Relaxed surfaces of Bi3TaO7 (C2221)

Miller indices refer to the conventional cell with roughly a = 8.0 Å, b = 11.0 Å, c = 7.7 Å. A slab's termination, or an adsorbate's site, needn't be the most stable one. Unless it was free, the lattice is the bulk crystal's, which may come from another functional.

A (010) slab (12 Bi, 28 O and 4 Ta atoms), relaxed in r2SCAN+rVV10 with the first 18 atoms held:
44
Lattice="7.5915 0 0 0 7.8311 0 0 0 28.2721" pbc="T T F"
O 1.898 0 11.998
O 4.085 1.59 12.666
O 7.302 6.241 12.666
O 7.195 1.271 12.83
O 4.192 6.56 12.83
O 1.898 3.916 12.892
O 5.694 3.916 12.898
Bi 1.84 1.863 14.063
Bi 1.956 5.968 14.063
Bi 5.635 2.052 14.209
Bi 5.752 5.779 14.209
O 1.898 0 15.374
O 5.694 0 15.38
O 3.4 2.644 15.442
O 0.396 5.187 15.442
O 0.289 2.325 15.606
O 3.507 5.506 15.606
O 5.694 3.916 16.274
O 1.898 0 7.975
Bi 1.874 1.919 8.726
Bi 1.922 5.912 8.726
O 0.368 1.403 10.067
O 3.428 6.428 10.067
O 3.398 1.587 10.178
O 1.898 3.916 10.152
O 0.398 6.244 10.178
O 5.694 0 10.926
Ta 7.563 0.086 11.378
Bi 3.676 3.471 11.431
Bi 0.12 4.361 11.431
Ta 3.824 7.745 11.378
Bi 7.472 0.445 16.841
Bi 3.916 7.386 16.841
Ta 3.768 3.829 16.894
Ta 0.028 4.002 16.894
O 1.898 3.916 17.346
O 5.694 0 18.12
O 7.193 2.329 18.094
O 4.194 5.502 18.094
O 4.163 2.512 18.205
O 7.224 5.319 18.205
Bi 5.67 1.997 19.546
Bi 5.718 5.834 19.546
O 5.694 3.916 20.297

A (001) slab (12 Bi, 28 O and 4 Ta atoms), relaxed in r2SCAN+rVV10 with the first 17 atoms held:
44
Lattice="6.7044 0 0 -2.1308 6.3568 0 0 0 28.6395" pbc="T T F"
Bi -0.951 3.213 11.362
O 2.693 1.32 12.806
O 4.231 3.739 12.913
Ta 2.264 3.147 13.202
Bi 4.367 6.069 13.202
O 2.2 5.2 13.491
O 0.396 2.973 13.598
Bi 3.348 0.119 15.041
O 5.501 0.866 15.1
O 2.76 2.838 15.1
O -0.932 5.494 15.1
Bi 5.525 3.144 15.158
O 1.881 5.036 16.602
O 0.343 2.618 16.709
Bi 0.207 0.288 16.998
Ta 2.309 3.21 16.998
O 2.373 1.157 17.287
O 2.966 2.732 7.544
Bi 3.206 0.306 7.648
Bi 5.26 3.228 7.724
O 5.202 1.045 8.008
O -0.968 5.512 7.973
O 1.93 5.062 8.92
O 0.401 2.659 8.992
Ta 2.249 3.245 9.276
Bi 0.108 0.268 9.424
O 2.494 1.107 9.568
O 4.294 3.496 9.654
O 1.946 3.445 11.238
Bi 1.224 6.251 11.312
O -0.95 5.548 11.401
O 5.326 1.016 11.58
O 4.109 3.389 17.574
O 1.602 3.593 18.849
Bi 1.244 6.321 19.024
O 5.688 0.698 19.069
Bi -1.008 3.214 19.327
O -0.887 5.462 19.286
O 2.961 1.594 20.307
Ta 2.204 3.31 20.592
O 4.242 3.85 20.786
Bi 4.316 6.06 20.826
O 2.224 5.29 20.916
O 0.564 2.878 21.269

A (110) slab (12 Bi, 28 O and 4 Ta atoms), relaxed in r2SCAN+rVV10 with the first 18 atoms held:
44
Lattice="6.7044 0 0 0 7.5915 0 0 0 29.3453" pbc="T T F"
O 4.178 3.4 11.7
O 1.814 1.898 11.835
O 4.231 0.289 12.055
O 1.881 4.192 13.352
O 2.2 7.302 13.516
O 5.777 1.898 13.807
O 5.773 5.694 13.81
Bi 4.367 0 14.385
Bi 1.225 1.956 14.554
Bi 1.218 5.752 14.792
Bi 4.781 3.796 14.96
O 3.374 1.898 15.535
O 3.37 5.694 15.539
O 0.242 3.507 15.83
O 0.562 0.396 15.993
O 4.916 4.085 17.291
O 0.629 5.694 17.511
O 4.97 7.195 17.645
O 1.121 2.092 7.55
Bi 3.135 1.909 8.254
Bi 0.224 3.626 8.576
O 5.359 2.405 9.236
O 2.313 3.436 9.504
O 2.755 0.443 9.67
O 0.31 4.104 11.025
O 2.764 5.693 11.225
O 0.396 7.146 11.376
Ta 2.273 7.584 11.447
Bi 5.747 1.883 11.456
Ta 2.318 3.822 11.518
Bi 5.548 5.653 11.591
Ta 0.124 0.026 17.827
Bi 3.599 1.858 17.754
Ta 0.17 3.788 17.899
Bi 3.4 5.679 17.889
O 2.047 3.35 17.969
O 6.383 1.897 18.12
O 2.133 0.309 18.32
O 6.392 4.238 19.675
O 0.13 7.232 19.841
O 3.788 6.201 20.109
Bi 2.218 7.421 20.77
Bi 6.012 5.705 21.091
O 1.322 5.888 21.795

A (011) slab (24 Bi, 56 O and 8 Ta atoms), relaxed in r2SCAN+rVV10 with the first 38 atoms held:
88
Lattice="7.8311 0 0 0 13.2703 0 0 0 26.6864" pbc="T T F"
O 3.916 2.162 11.078
O 0 8.802 11.075
O 1.59 5.655 11.308
O 6.56 5.851 11.302
Bi 2.052 7.808 11.697
Bi 5.779 1.053 11.78
Bi 3.561 4.464 11.787
Ta 7.792 4.464 11.787
Bi 5.779 7.874 11.793
Bi 0.354 11.099 11.787
Ta 3.954 11.099 11.787
Bi 2.052 1.12 11.876
O 6.56 3.077 12.271
O 1.59 3.272 12.265
O 0 0.126 12.498
O 3.916 6.766 12.495
O 2.325 10.238 12.739
O 5.187 10.165 12.921
O 3.916 12.663 13.01
O 0 5.071 13.677
O 1.271 7.569 13.766
O 6.241 7.496 13.947
O 3.916 4.338 14.188
O 0 10.968 14.191
O 5.506 1.191 14.421
O 2.644 1.387 14.415
Bi 5.968 3.344 14.81
Ta 3.877 0 14.9
Bi 7.477 0 14.9
Bi 1.863 3.411 14.906
Ta 0.039 6.635 14.9
Bi 4.27 6.635 14.9
Bi 1.863 9.86 14.894
Bi 5.968 9.926 14.989
O 2.644 11.883 15.384
O 5.506 12.079 15.378
O 0 2.302 15.608
O 3.916 8.932 15.611
O 7.75 0.687 7.514
O 1.381 3.292 7.737
Bi 2.299 5.361 7.907
O 6.228 3.234 7.953
O 5.668 10.022 7.973
O 3.201 7.574 8.31
O 2.919 10.448 8.265
O 3.899 0.108 8.469
Ta 0.057 2.215 8.524
O 0.462 6.259 8.455
Bi 5.975 12.394 8.556
Bi 1.978 12.411 8.656
Bi 4.274 2.299 8.822
Bi 7.532 9.042 8.817
Ta 4.122 9.094 8.755
Bi 6.45 5.361 8.93
O 5.785 7.882 9.335
O 3.569 4.623 9.459
O 7.735 11.172 9.457
O 6.185 1.258 9.645
O 1.242 1.311 9.842
O 7.673 3.856 9.957
O 3.905 9.417 10.635
O 5.211 11.908 10.614
O 2.328 11.929 10.79
O 6.243 5.805 15.896
O 1.295 5.826 16.072
O 7.821 8.317 16.051
O 3.757 0.608 16.729
O 5.157 3.153 16.845
O 2.269 3.206 17.042
O 3.819 6.562 17.23
O 7.484 13.111 17.227
O 1.87 9.852 17.351
Bi 2.534 12.373 17.757
Bi 0.358 2.164 17.864
Ta 0.206 8.64 17.931
Bi 3.617 8.692 17.869
Bi 5.893 5.323 18.031
Bi 2.059 5.34 18.131
Ta 3.972 2.249 18.162
O 7.814 4.356 18.217
O 4.378 11.475 18.231
O 6.835 7.286 18.421
O 7.116 10.16 18.376
O 2.313 1.229 18.733
O 1.753 7.712 18.713
Bi 6.214 12.373 18.779
O 5.296 1.172 18.95
O 3.834 3.777 19.172

A (110) slab (18 Bi, 42 O and 6 Ta atoms), relaxed in r2SCAN+rVV10 with the first 30 atoms held:
66
Lattice="6.7044 0 0 0 7.5915 0 0 0 35.7021" pbc="T T F"
O 5.777 1.898 13.807
O 5.773 5.694 13.81
Bi 4.367 0 14.385
Bi 1.225 1.956 14.554
Bi 1.218 5.752 14.792
Bi 4.781 3.796 14.96
O 3.374 1.898 15.535
O 3.37 5.694 15.539
O 0.242 3.507 15.83
O 0.562 0.396 15.993
O 4.916 4.085 17.291
O 0.629 5.694 17.511
O 4.97 7.195 17.645
Ta 0.133 0 17.82
Bi 3.394 5.635 17.817
Bi 3.622 1.84 17.885
Ta 0.179 3.796 17.882
O 2.047 3.4 18.057
O 6.387 1.898 18.191
O 2.1 0.289 18.411
O 6.454 4.192 19.709
O 0.069 7.302 19.873
O 3.646 1.898 20.164
O 3.642 5.694 20.167
Bi 2.236 0 20.742
Bi 5.799 1.956 20.91
Bi 5.791 5.752 21.149
Bi 2.65 3.796 21.317
O 1.244 1.898 21.892
O 1.239 5.694 21.895
O 1.081 2.086 7.832
Bi 3.173 1.953 8.367
Bi 0.24 3.703 8.75
O 5.257 2.602 9.349
O 2.432 3.48 9.643
O 2.864 0.448 9.768
O 0.356 4.064 11.117
O 2.802 5.671 11.344
O 0.439 7.129 11.41
Ta 2.299 7.56 11.511
Bi 5.751 1.886 11.55
Ta 2.379 3.793 11.63
Bi 5.552 5.646 11.629
O 1.865 1.876 11.928
O 4.238 3.436 12.005
O 4.287 0.231 12.133
O 1.87 4.153 13.462
O 2.234 7.314 13.575
O 4.782 3.518 22.127
O 5.146 0.357 22.24
O 2.729 4.027 23.569
O 2.778 7.232 23.697
O 5.152 5.672 23.774
Bi 1.464 1.85 24.073
Ta 4.638 7.589 24.072
Ta 4.717 3.764 24.191
Bi 1.265 5.681 24.152
O 6.577 3.333 24.292
O 4.214 1.876 24.358
O 6.66 0.268 24.585
O 4.153 4.244 25.934
O 4.584 7.276 26.059
O 1.759 6.398 26.353
Bi 0.072 7.498 26.952
Bi 3.844 5.748 27.335
O 5.935 5.882 27.87

A (010) slab (18 Bi, 42 O and 6 Ta atoms), relaxed in r2SCAN+rVV10 with the first 26 atoms held:
66
Lattice="7.5915 0 0 0 7.8311 0 0 0 33.7143" pbc="T T F"
Bi 1.84 1.863 14.063
Bi 1.956 5.968 14.063
Bi 5.635 2.052 14.209
Bi 5.752 5.779 14.209
O 1.898 0 15.374
O 5.694 0 15.38
O 3.4 2.644 15.442
O 0.396 5.187 15.442
O 0.289 2.325 15.606
O 3.507 5.506 15.606
O 5.694 3.916 16.274
Bi 0 0.354 16.857
Ta 3.796 3.877 16.857
Ta 0 3.954 16.857
Bi 3.796 7.477 16.857
O 1.898 3.916 17.44
O 7.302 2.325 18.108
O 4.085 5.506 18.108
O 1.898 0 18.334
O 5.694 0 18.34
O 4.192 2.644 18.272
O 7.195 5.187 18.272
Bi 1.956 2.052 19.506
Bi 1.84 5.779 19.506
Bi 5.752 1.863 19.651
Bi 5.635 5.968 19.651
O 1.898 0 7.944
Bi 1.844 1.909 8.712
Bi 1.952 5.922 8.712
O 0.376 1.384 10.106
O 1.898 3.916 10.051
O 3.42 6.447 10.106
O 3.369 1.564 10.171
O 0.427 6.267 10.171
O 5.694 0 11.03
Ta 7.578 0.072 11.422
Bi 3.676 3.476 11.363
Bi 0.119 4.355 11.363
Ta 3.809 7.759 11.422
O 1.898 0 12.067
O 4.011 1.638 12.663
O 1.898 3.916 12.672
O 7.376 6.193 12.663
O 7.251 1.24 12.914
O 5.694 3.916 12.941
O 4.136 6.591 12.914
O 0.34 1.24 20.8
O 1.898 3.916 20.773
O 3.456 6.591 20.8
O 5.694 3.916 21.043
O 3.58 1.638 21.051
O 0.215 6.193 21.051
O 5.694 0 21.647
Ta 0.013 0.072 22.292
Ta 3.782 7.759 22.292
Bi 3.915 3.476 22.351
Bi 7.472 4.355 22.351
O 1.898 0 22.684
O 4.223 1.564 23.543
O 7.164 6.267 23.543
O 7.216 1.384 23.608
O 4.172 6.447 23.608
O 5.694 3.916 23.663
Bi 5.747 1.909 25.002
Bi 5.64 5.922 25.002
O 5.694 0 25.771

A (011) slab (36 Bi, 84 O and 12 Ta atoms), relaxed in r2SCAN+rVV10 with the first 44 atoms held:
132
Lattice="7.8311 0 0 0 13.2703 0 0 0 32.9129" pbc="T T F"
O 0 5.071 13.677
O 1.271 7.569 13.766
O 6.241 7.496 13.947
O 3.916 4.338 14.188
O 0 10.968 14.191
O 5.506 1.191 14.421
O 2.644 1.387 14.415
Bi 5.968 3.344 14.81
Ta 3.877 0 14.9
Bi 7.477 0 14.9
Bi 1.863 3.411 14.906
Ta 0.039 6.635 14.9
Bi 4.27 6.635 14.9
Bi 1.863 9.86 14.894
Bi 5.968 9.926 14.989
O 2.644 11.883 15.384
O 5.506 12.079 15.378
O 0 2.302 15.608
O 3.916 8.932 15.611
O 6.241 5.775 15.853
O 1.271 5.701 16.034
O 0 8.199 16.123
O 3.916 0.608 16.79
O 5.187 3.105 16.879
O 2.325 3.032 17.06
O 3.916 6.505 17.305
O 0 13.144 17.302
O 1.59 9.998 17.535
O 6.56 10.193 17.529
Bi 2.052 12.15 17.924
Bi 0.354 2.171 18.013
Ta 3.954 2.171 18.013
Bi 5.779 5.396 18.007
Bi 3.561 8.807 18.013
Ta 7.792 8.807 18.013
Bi 5.779 12.217 18.019
Bi 2.052 5.463 18.103
O 6.56 7.42 18.498
O 1.59 7.615 18.492
O 0 4.469 18.725
O 3.916 11.108 18.722
O 2.325 1.311 18.966
O 5.187 1.238 19.147
O 3.916 3.735 19.236
O 0.02 0.696 7.467
O 1.117 3.505 7.681
Bi 2.197 5.525 7.86
O 5.78 9.978 8.004
O 6.044 2.884 8.133
O 3.265 7.634 8.159
O 3.059 10.492 8.24
Ta 0.02 2.217 8.522
O 4.085 0.261 8.579
Bi 3.98 2.423 8.613
Bi 2.114 12.469 8.586
Bi 6.147 12.521 8.577
O 0.516 6.452 8.726
Ta 4.202 9.105 8.728
Bi 7.636 9.073 8.721
Bi 6.469 5.531 9.057
O 5.881 7.767 9.271
O 0.125 11.291 9.328
O 3.429 4.854 9.425
O 1.572 1.44 9.644
O 6.769 0.916 9.855
O 7.686 3.793 10.012
O 3.976 9.333 10.616
O 5.308 11.816 10.638
O 4.207 2.398 10.728
O 2.408 11.944 10.731
O 0.027 9.068 10.885
O 6.542 5.777 11.227
O 1.589 5.63 11.532
Bi 3.538 4.529 11.635
Bi 0.418 11.146 11.636
Bi 2.077 1.109 11.73
Bi 2.028 7.756 11.723
Bi 5.878 1.083 11.751
Ta 0.047 4.365 11.819
Bi 5.776 7.922 11.783
Ta 4.004 11.091 11.784
O 1.667 3.215 12.172
O 6.652 3 12.425
O 3.915 6.919 12.413
O 0.15 0.367 12.473
O 2.319 10.158 12.653
O 5.167 10.07 12.921
O 3.932 12.565 13.019
O 0.016 9.512 19.894
O 1.252 12.007 19.992
O 6.234 11.919 20.26
O 4.065 8.44 20.44
O 0 1.888 20.5
O 2.737 5.807 20.488
O 5.582 5.592 20.741
Bi 1.861 0.884 21.13
Ta 3.962 4.441 21.094
Ta 0.089 10.986 21.129
Bi 5.944 1.05 21.19
Bi 1.963 7.723 21.162
Bi 5.992 7.698 21.183
Bi 7.453 4.277 21.278
Bi 4.333 10.93 21.277
O 5.505 3.176 21.381
O 2.627 3.03 21.686
O 3.943 13.009 22.028
O 0.292 6.409 22.185
O 6.324 10.133 22.182
O 1.393 10.261 22.275
O 0.06 12.743 22.297
O 3.77 5.014 22.901
O 2.853 7.891 23.058
O 5.488 7.367 23.269
O 7.345 3.952 23.488
O 1.966 1.04 23.642
O 4.04 10.786 23.584
Bi 2.554 3.276 23.856
O 4.432 2.354 24.187
Ta 0.287 12.972 24.185
Bi 3.72 13.004 24.192
Bi 0.064 6.383 24.3
O 0.169 8.545 24.334
Bi 2.231 9.556 24.336
Bi 6.029 9.608 24.327
Ta 3.936 6.59 24.391
O 6.974 11.585 24.673
O 7.181 1.173 24.754
O 2.128 5.922 24.78
O 1.865 12.099 24.909
Bi 6.113 3.281 25.053
O 5.033 5.302 25.232
O 3.935 8.111 25.446

A (001) slab (18 Bi, 42 O and 6 Ta atoms), relaxed in r2SCAN+rVV10 with the first 29 atoms held:
66
Lattice="6.7044 0 0 -2.1308 6.3568 0 0 0 36.231" pbc="T T F"
O 2.2 5.2 13.491
O 0.396 2.973 13.598
Bi 3.348 0.119 15.041
O 5.501 0.866 15.1
O 2.76 2.838 15.1
O -0.932 5.494 15.1
Bi 5.525 3.144 15.158
O 1.881 5.036 16.602
O 0.343 2.618 16.709
Bi 0.207 0.288 16.998
Ta 2.309 3.21 16.998
O 2.373 1.157 17.287
O 4.178 3.384 17.394
Bi 1.225 6.238 18.837
O 5.505 0.863 18.896
O 1.814 3.519 18.896
O -0.927 5.491 18.896
Bi -0.951 3.213 18.954
O 2.693 1.32 20.397
O 4.231 3.739 20.504
Ta 2.264 3.147 20.793
Bi 4.367 6.069 20.793
O 2.2 5.2 21.083
O 0.396 2.973 21.19
Bi 3.348 0.119 22.633
O 5.501 0.866 22.691
O 2.76 2.838 22.691
Bi 5.525 3.144 22.75
O -0.932 5.494 22.691
O 2.976 2.74 7.551
Bi 3.208 0.321 7.664
Bi 5.273 3.245 7.747
O 5.203 1.06 8.016
O -0.981 5.545 7.999
O 1.934 5.075 8.934
O 0.419 2.666 8.983
Ta 2.261 3.257 9.278
Bi 0.103 0.301 9.441
O 2.501 1.12 9.586
O 4.299 3.505 9.667
O 1.969 3.441 11.246
Bi 1.209 6.257 11.333
Bi -0.964 3.248 11.416
O -0.968 5.554 11.41
O 5.284 1.042 11.663
O 2.583 1.272 12.846
O 4.24 3.696 12.92
Ta 2.276 3.143 13.192
Bi 4.363 6.141 13.234
O 1.877 5.009 24.101
O 0.285 2.577 24.259
Bi 0.202 0.349 24.537
Ta 2.296 3.205 24.539
O 2.27 1.156 24.844
O 4.067 3.347 25.148
O 1.564 3.618 26.4
Bi 1.235 6.346 26.627
O 5.714 0.736 26.716
Bi -1.013 3.22 26.96
O -0.833 5.473 26.986
O 2.923 1.617 27.886
Ta 2.172 3.341 28.138
O 4.194 3.868 28.376
Bi 4.32 6.085 28.442
O 2.183 5.318 28.468
O 0.521 2.905 28.818
